Relaxed structures from a DFT study of the aqueous cleavage of the Si-Si bond of SiH2-SiH2 in the ring SiH2(SiH2)4 (a cluster model of amorphous silicon) by F⁻; 3 further explicit waters

They can include metastable forms and fragments. Learned potentials proposed many of the starting structures.

The reactants' complex (1 F, 16 H, 3 O and 5 Si atoms, charge -1, singlet), relaxed in B3LYP-D4 in a continuum of water:
25
pbc="F F F"
Si 1.011 -1.816 1.147
Si 0.658 -1.926 -1.175
Si 1.375 0.12 -2.086
Si 1.674 1.633 -0.31
Si 1.609 0.393 1.686
F -0.957 0.252 0.112
O -2.411 1.025 -1.923
O -1.904 2.194 1.603
O -2.889 -1.358 0.865
H -0.198 -2.245 1.9
H 2.108 -2.751 1.54
H -0.763 -2.205 -1.506
H 1.457 -3.043 -1.764
H 0.4 0.64 -3.085
H 2.666 -0.073 -2.81
H 0.647 2.707 -0.329
H 2.998 2.312 -0.45
H 2.952 0.412 2.341
H 0.658 0.986 2.665
H -1.821 1.098 -2.687
H -1.825 0.73 -1.176
H -1.317 2.265 2.369
H -1.509 1.465 1.055
H -2.489 -2.037 1.427
H -2.13 -0.778 0.594

The products' complex (1 F, 16 H, 3 O and 5 Si atoms, charge -1, singlet), relaxed in B3LYP-D4 in a continuum of water:
25
pbc="F F F"
Si 0.672 -1.432 -1.418
Si 1.751 0.58 -0.864
Si 1.315 1.118 1.392
Si -2.662 0.469 -1.87
Si -1.596 -1.343 -0.826
F 2.872 0.203 1.838
O 3.283 -2.428 1.701
O -0.248 1.921 1.017
O -2.733 1.409 1.883
H 0.758 -1.735 -2.877
H 1.308 -2.576 -0.701
H 1.19 1.606 -1.796
H 3.195 0.432 -1.212
H 1.944 2.327 1.998
H 0.593 0.153 2.264
H -2.655 0.263 -3.344
H -4.077 0.597 -1.429
H -1.726 -1.219 0.652
H -2.296 -2.596 -1.231
H 3.107 -1.458 1.731
H 2.818 -2.734 0.907
H -1.807 1.577 1.558
H -0.196 2.671 0.406
H -2.849 0.451 1.801
H -1.96 1.745 -1.58

An intermediate (1 F, 16 H, 3 O and 5 Si atoms, charge -1, singlet), relaxed in B3LYP-D4 in a continuum of water:
25
pbc="F F F"
Si 1.101 -2.605 -1.566
Si -0.421 -2.775 0.226
Si 0.429 -1.169 1.707
Si 1.59 0.505 0.537
Si 1.727 -0.335 -1.669
F -1.26 -0.122 1.556
O -1.633 2.486 2.128
O -1.271 3.321 -0.591
O -2.034 0.585 -0.925
H 2.312 -3.424 -1.27
H 0.557 -3.09 -2.867
H -1.812 -2.586 -0.279
H -0.354 -4.156 0.791
H 1.744 -2 1.827
H 0.154 -1.13 3.17
H 0.991 1.869 0.499
H 2.977 0.665 1.064
H 0.764 0.391 -2.545
H 3.078 -0.166 -2.279
H -1.48 1.525 1.981
H -1.528 2.873 1.236
H -1.727 4.07 -1.007
H -0.329 3.46 -0.783
H -1.776 0.274 -0.028
H -1.8 1.534 -0.914

An intermediate (1 F, 16 H, 3 O and 5 Si atoms, charge -1, singlet), relaxed in B3LYP-D4 in a continuum of water:
25
pbc="F F F"
Si 1.331 -1.835 -2.173
Si 2.32 0.051 -1.176
Si 2.003 -0.022 1.148
Si -1.958 0.011 -1.352
Si -0.89 -2.096 -1.447
F 3.172 -1.125 1.608
O -1.008 1.965 3.169
O 0.131 1.635 0.694
O -3.284 1.09 1.735
H 1.385 -1.657 -3.655
H 2.195 -3.012 -1.857
H 1.76 1.296 -1.764
H 3.791 0.061 -1.428
H 0.773 -0.679 1.636
H 2.386 1.171 1.936
H -1.74 0.405 -2.805
H -3.4 -0.46 -1.476
H -0.778 -2.721 -0.09
H -1.469 -3.186 -2.301
H -0.515 1.884 2.317
H -2.551 1.383 2.32
H -0.638 1.273 3.737
H 0.406 2.435 0.219
H -2.835 0.905 0.882
H -0.588 1.228 0.124

An intermediate (1 F, 16 H, 3 O and 5 Si atoms, charge -1, singlet), relaxed in B3LYP-D4 in a continuum of water:
25
pbc="F F F"
Si 2.292 0.211 1.675
Si 1.53 1.307 -0.262
Si 1.515 -0.214 -2.052
Si -1.213 -1.312 1.721
Si 1.088 -1.785 1.975
F 3.139 -0.017 -2.524
O -0.634 -0.605 -1.586
O -3.225 1.081 0.305
O -2.251 1.494 -2.206
H 2.118 1.118 2.848
H 3.763 -0.006 1.528
H 2.442 2.442 -0.596
H 0.183 1.886 -0.012
H 1.585 -1.658 -1.743
H 0.888 0.16 -3.339
H -1.365 -0.543 3.026
H -1.783 -2.643 2.19
H 1.593 -2.698 0.899
H 1.581 -2.408 3.249
H -1.204 0.161 -1.861
H -0.882 -0.778 -0.639
H -4.117 0.701 0.322
H -2.634 0.338 0.596
H -1.74 2.319 -2.203
H -2.672 1.448 -1.31

A reactant or product on its own (10 H and 5 Si atoms, singlet), relaxed in B3LYP-D4 in a continuum of water:
15
pbc="F F F"
Si -0.407 1.244 -1.464
Si 0.15 1.816 0.748
Si 1.301 -0.106 1.468
Si 0.106 -1.907 0.516
Si -1.144 -0.985 -1.268
H 0.828 1.282 -2.296
H -1.418 2.142 -2.084
H 0.944 3.068 0.868
H -1.1 1.974 1.542
H 1.418 -0.213 2.947
H 2.675 -0.083 0.892
H -0.813 -2.508 1.521
H 1.03 -2.972 0.04
H -2.588 -0.993 -0.901
H -0.983 -1.759 -2.528

A reactant or product on its own (1 F, 11 H and 5 Si atoms, singlet), relaxed in B3LYP-D4 in a continuum of water:
17
pbc="F F F"
F -1.176 -2.128 -0.574
Si 0.064 -2.688 0.342
Si 1.126 -0.858 1.357
Si 1.715 0.741 -0.258
Si -0.189 1.355 -1.488
Si -1.976 1.763 -0.021
H 0.963 -3.418 -0.584
H -0.54 -3.639 1.308
H 0.199 -0.25 2.349
H 2.322 -1.377 2.077
H 2.275 1.94 0.423
H 2.765 0.176 -1.15
H 0.092 2.575 -2.294
H -0.549 0.255 -2.422
H -3.204 2.164 -0.757
H -2.272 0.537 0.765
H -1.615 2.851 0.926
